Relaxed structures from a DFT study of CH3N(CH3)CH2CH adsorbed on Ni/Si-terminated NiSi(010) (axes b < a < c)

They can include metastable forms and reference structures, such as a clean host or a free molecule. Learned potentials proposed many of the starting structures, and made any amorphous part.

A slab (C4H9NNi40Si40), relaxed in rev-vdW-DF2 with the first 32 atoms held:
94
Lattice="11.2008 0 0 -5.6004 10.3126 0 0 0 25" pbc="T T F"
Ni 1.742 0.04 6
Ni 7.342 0.04 6
Si -0.473 0.931 6
Si 5.128 0.931 6
Ni 1.058 2.618 6
Ni 6.659 2.618 6
Si 3.273 3.509 6
Si 8.873 3.509 6
Ni 1.742 5.196 6
Ni 7.343 5.196 6
Si -0.473 6.087 6
Si 5.128 6.087 6
Ni 1.058 7.774 6
Ni 6.659 7.774 6
Si -2.328 8.666 6
Si 3.273 8.666 6
Si 2.328 1.647 7.682
Si 7.928 1.647 7.682
Ni -1.058 2.538 7.682
Ni 4.542 2.538 7.682
Si 0.473 4.225 7.682
Si 6.073 4.225 7.682
Ni -1.742 5.117 7.682
Ni 3.858 5.117 7.682
Si -3.273 6.803 7.682
Si 2.328 6.803 7.682
Ni -1.058 7.695 7.682
Ni 4.542 7.695 7.682
Si 0.473 9.382 7.682
Si 6.073 9.382 7.682
Ni -1.742 10.273 7.682
Ni 3.858 10.273 7.682
Si 5.166 0.976 9.305
Ni 1.039 2.617 9.35
Si -0.447 6.064 9.325
Si 5.15 6.057 9.337
Ni 1.059 7.788 9.339
Ni 6.646 7.785 9.325
Si -2.386 8.67 9.299
Si 3.231 8.708 9.29
Ni 1.71 0.043 9.398
Ni 7.363 0.072 9.35
Si 10.714 0.893 9.402
Ni 6.681 2.642 9.384
Si 3.279 3.54 9.366
Si 8.869 3.51 9.363
Ni 1.749 5.204 9.368
Ni 7.338 5.218 9.414
Ni 4.481 7.693 10.845
Ni -1.056 7.697 10.863
Ni -1.717 10.3 10.882
Si 2.362 1.679 10.996
Ni 4.528 2.554 11.027
Si 0.422 4.211 11.021
Ni -1.761 5.144 11.01
Si 2.307 6.814 11.042
Si 0.439 9.41 10.966
Si 7.96 1.564 11.083
Ni -1.083 2.51 11.059
Si 6.045 4.23 11.079
Ni 3.916 5.189 11.104
Si -3.24 6.923 11.084
Si 6.168 9.148 11.189
Ni 3.928 10.186 11.173
Ni 1.907 0.059 12.505
Ni 6.612 2.587 12.545
Ni 1.696 5.231 12.532
Ni 7.301 5.311 12.536
Ni 0.915 7.83 12.515
Si -0.224 0.889 12.57
Ni 1.096 2.672 12.555
Si 3.194 3.54 12.638
Si 8.691 3.527 12.596
Si -0.439 6.046 12.645
Ni 1.696 10.303 12.584
Si 5.145 0.812 12.682
Si 5.236 6.456 12.674
Si 3.136 8.493 12.712
Si -1.963 8.771 12.706
Ni -4.085 7.869 12.954
C 4.193 7.455 13.999
H 3.499 6.81 14.562
H 4.963 9.403 14.62
N 6.487 8.031 14.944
C 5.027 8.344 14.927
H -4.157 10.067 15.144
H 6.15 5.949 15.227
H -3.402 6.508 15.605
C 6.733 6.765 15.673
H -2.936 8.892 15.704
C -4.01 9.114 15.67
H 4.642 8.29 15.966
H 6.447 6.879 16.736
H -4.401 9.197 16.702

A slab (C4H9NNi40Si40), relaxed in rev-vdW-DF2 with the first 32 atoms held:
94
Lattice="11.2008 0 0 -5.6004 10.3126 0 0 0 25" pbc="T T F"
Ni 1.742 0.04 6
Ni 7.342 0.04 6
Si -0.473 0.931 6
Si 5.128 0.931 6
Ni 1.058 2.618 6
Ni 6.659 2.618 6
Si 3.273 3.509 6
Si 8.873 3.509 6
Ni 1.742 5.196 6
Ni 7.343 5.196 6
Si -0.473 6.087 6
Si 5.128 6.087 6
Ni 1.058 7.774 6
Ni 6.659 7.774 6
Si -2.328 8.666 6
Si 3.273 8.666 6
Si 2.328 1.647 7.682
Si 7.928 1.647 7.682
Ni -1.058 2.538 7.682
Ni 4.542 2.538 7.682
Si 0.473 4.225 7.682
Si 6.073 4.225 7.682
Ni -1.742 5.117 7.682
Ni 3.858 5.117 7.682
Si -3.273 6.803 7.682
Si 2.328 6.803 7.682
Ni -1.058 7.695 7.682
Ni 4.542 7.695 7.682
Si 0.473 9.382 7.682
Si 6.073 9.382 7.682
Ni -1.742 10.273 7.682
Ni 3.858 10.273 7.682
Ni 1.759 5.184 9.325
Si -0.413 6.08 9.303
Si 5.157 6.123 9.316
Si -2.381 8.713 9.291
Ni 1.718 0.067 9.359
Ni 7.375 0.057 9.356
Si 10.7 0.907 9.394
Si 5.112 0.995 9.365
Ni 1.051 2.608 9.379
Ni 6.671 2.626 9.378
Si 3.267 3.455 9.369
Si 8.868 3.476 9.352
Ni 7.336 5.184 9.37
Ni 1.092 7.806 9.363
Ni 6.633 7.808 9.366
Si 3.323 8.686 9.408
Ni -1.071 7.729 10.829
Ni -1.724 5.093 10.915
Ni 3.863 5.117 10.877
Si -3.194 6.826 10.947
Si 0.418 4.228 10.991
Si 2.351 6.775 11.006
Si 0.418 9.45 10.954
Ni -1.737 10.304 10.999
Si 2.31 1.64 11.071
Si 7.974 1.594 11.061
Ni -1.035 2.501 11.068
Si 6.04 4.199 11.056
Si 6.1 9.367 11.094
Ni 4.444 2.583 11.206
Ni 4.524 7.679 11.162
Ni 3.941 10.244 11.203
Ni 0.923 7.81 12.384
Ni 6.677 2.615 12.547
Ni 7.451 5.238 12.46
Ni 1.497 5.338 12.533
Ni 6.772 7.761 12.534
Ni 1.852 0.019 12.607
Ni 7.31 0.004 12.564
Ni 1.185 2.792 12.61
Si 5.281 6.009 12.613
Si 5.204 0.881 12.684
Si -0.214 0.994 12.722
Si 8.805 3.455 12.663
Si -0.686 6.205 12.671
Si -2.264 8.541 12.677
Si 3.075 8.498 12.749
Si 3.293 3.913 12.831
C 4.236 5.226 14.026
H 2.196 6.009 14.372
H 5.57 7.636 14.637
C 3.238 6.155 14.737
N 3.436 7.671 14.666
H 4.927 4.769 14.752
H 1.383 7.979 15.12
C 4.749 8.072 15.23
H 4.838 9.166 15.194
C 2.365 8.277 15.511
H 2.445 9.372 15.465
H 3.21 5.914 15.815
H 4.83 7.72 16.272
H 2.481 7.933 16.551

A slab (C4H9NNi40Si40), relaxed in rev-vdW-DF2 with the first 32 atoms held:
94
Lattice="11.2008 0 0 -5.6004 10.3126 0 0 0 25" pbc="T T F"
Ni 1.742 0.04 6
Ni 7.342 0.04 6
Si -0.473 0.931 6
Si 5.128 0.931 6
Ni 1.058 2.618 6
Ni 6.659 2.618 6
Si 3.273 3.509 6
Si 8.873 3.509 6
Ni 1.742 5.196 6
Ni 7.343 5.196 6
Si -0.473 6.087 6
Si 5.128 6.087 6
Ni 1.058 7.774 6
Ni 6.659 7.774 6
Si -2.328 8.666 6
Si 3.273 8.666 6
Si 2.328 1.647 7.682
Si 7.928 1.647 7.682
Ni -1.058 2.538 7.682
Ni 4.542 2.538 7.682
Si 0.473 4.225 7.682
Si 6.073 4.225 7.682
Ni -1.742 5.117 7.682
Ni 3.858 5.117 7.682
Si -3.273 6.803 7.682
Si 2.328 6.803 7.682
Ni -1.058 7.695 7.682
Ni 4.542 7.695 7.682
Si 0.473 9.382 7.682
Si 6.073 9.382 7.682
Ni -1.742 10.273 7.682
Ni 3.858 10.273 7.682
Ni 1.06 2.625 9.338
Si 8.855 3.498 9.337
Ni 1.757 5.198 9.347
Ni 7.356 5.209 9.329
Si -0.457 6.114 9.346
Si 5.149 6.092 9.341
Si 3.256 8.677 9.337
Ni 1.748 0.051 9.381
Ni 7.33 0.053 9.365
Si -0.485 0.943 9.357
Si 5.113 0.942 9.367
Ni 6.649 2.625 9.375
Si 3.282 3.508 9.36
Ni 1.056 7.793 9.366
Ni 6.674 7.793 9.387
Si -2.306 8.685 9.382
Si 2.343 1.673 11.03
Ni -1.086 2.537 11.009
Si 0.472 4.196 11.011
Si 6.075 4.261 11.011
Ni -1.726 5.112 10.966
Ni 3.898 5.109 11.04
Si -3.235 6.791 11.036
Si 2.375 6.783 11.013
Ni 4.535 7.685 10.994
Si 5.987 9.41 11.005
Ni 3.807 10.27 11.037
Si 7.928 1.642 11.069
Ni 4.529 2.563 11.08
Ni -1.075 7.716 11.114
Si 0.487 9.386 11.052
Ni -1.693 10.295 11.118
Ni 1.66 0.103 12.492
Ni 6.702 2.729 12.535
Ni 1.107 7.759 12.524
Ni 6.667 7.842 12.507
Ni 1.036 2.638 12.575
Ni 1.75 5.21 12.557
Ni 7.351 5.245 12.575
Si -0.368 6.013 12.59
Ni 7.35 0.029 12.712
Si -0.468 0.915 12.709
Si 5.206 1.002 12.682
Si 3.175 3.486 12.719
Si 8.858 3.533 12.692
Si 5.214 6.103 12.688
Si 3.251 8.598 12.701
Si -2.425 8.746 12.707
C 5.849 0.142 14.17
H 0.232 8.259 14.364
N -1.75 8.887 14.636
H 3.3 0.624 14.824
C -0.262 9.165 14.778
H 6.223 0.837 14.935
H -1.46 6.796 14.892
H -3.12 7.375 15.219
H -3.602 9.76 15.191
C -2.052 7.608 15.338
C -2.529 9.973 15.296
H -0.056 9.149 15.865
H -1.798 7.708 16.405
H -2.255 10.012 16.363

A slab (C4H9NNi40Si40), relaxed in rev-vdW-DF2 with the first 32 atoms held:
94
Lattice="11.2008 0 0 -5.6004 10.3126 0 0 0 25" pbc="T T F"
Ni 1.742 0.04 6
Ni 7.342 0.04 6
Si -0.473 0.931 6
Si 5.128 0.931 6
Ni 1.058 2.618 6
Ni 6.659 2.618 6
Si 3.273 3.509 6
Si 8.873 3.509 6
Ni 1.742 5.196 6
Ni 7.343 5.196 6
Si -0.473 6.087 6
Si 5.128 6.087 6
Ni 1.058 7.774 6
Ni 6.659 7.774 6
Si -2.328 8.666 6
Si 3.273 8.666 6
Si 2.328 1.647 7.682
Si 7.928 1.647 7.682
Ni -1.058 2.538 7.682
Ni 4.542 2.538 7.682
Si 0.473 4.225 7.682
Si 6.073 4.225 7.682
Ni -1.742 5.117 7.682
Ni 3.858 5.117 7.682
Si -3.273 6.803 7.682
Si 2.328 6.803 7.682
Ni -1.058 7.695 7.682
Ni 4.542 7.695 7.682
Si 0.473 9.382 7.682
Si 6.073 9.382 7.682
Ni -1.742 10.273 7.682
Ni 3.858 10.273 7.682
Si 3.246 3.49 9.341
Si 8.861 3.483 9.349
Ni 7.351 5.199 9.34
Si -0.449 6.107 9.326
Si 5.169 6.096 9.306
Ni 6.672 7.796 9.328
Si 3.249 8.684 9.319
Ni 1.757 0.063 9.381
Ni 7.33 0.05 9.362
Si 5.123 0.922 9.37
Si -0.464 0.961 9.352
Ni 1.055 2.63 9.357
Ni 6.659 2.618 9.385
Ni 1.733 5.195 9.379
Ni 1.039 7.797 9.36
Si -2.299 8.678 9.393
Ni -1.737 5.125 10.917
Ni 3.875 5.126 10.921
Ni 4.536 2.539 11.023
Si 6.029 4.237 11.002
Si -3.268 6.798 11.023
Si 2.367 6.838 10.985
Ni 4.527 7.701 10.95
Si 6.076 9.337 10.995
Ni 3.875 10.265 10.995
Si 7.951 1.634 11.058
Si 2.304 1.698 11.127
Ni -1.102 2.565 11.096
Si 0.477 4.163 11.077
Ni -1.088 7.66 11.124
Si 0.453 9.354 11.069
Ni -1.717 10.295 11.095
Ni 1.741 0.033 12.547
Si -0.308 0.906 12.483
Ni 1.822 5.252 12.471
Ni 7.22 5.272 12.526
Ni 7.383 0.036 12.568
Ni 6.767 2.738 12.571
Ni 1.079 7.748 12.57
Ni 6.615 7.783 12.557
Si 5.309 0.981 12.653
Si 3.256 3.539 12.657
Si -0.381 5.944 12.688
Si 5.066 6.096 12.673
Si -2.445 8.614 12.703
Si 3.223 8.58 12.682
Ni 1.07 2.697 12.835
Si 8.939 3.762 12.764
C -1.232 4.832 14.05
H -2.01 5.437 14.554
H 9.602 2.085 14.749
N 0.334 2.975 14.892
C -0.219 4.346 15.096
H 0.649 5.028 15.1
H -0.282 0.977 15.249
C -0.678 1.997 15.346
H 2.283 3.552 15.494
H 1.936 1.805 15.63
C 1.52 2.812 15.767
H -0.666 4.381 16.111
H -0.935 2.183 16.407
H 1.237 2.95 16.828
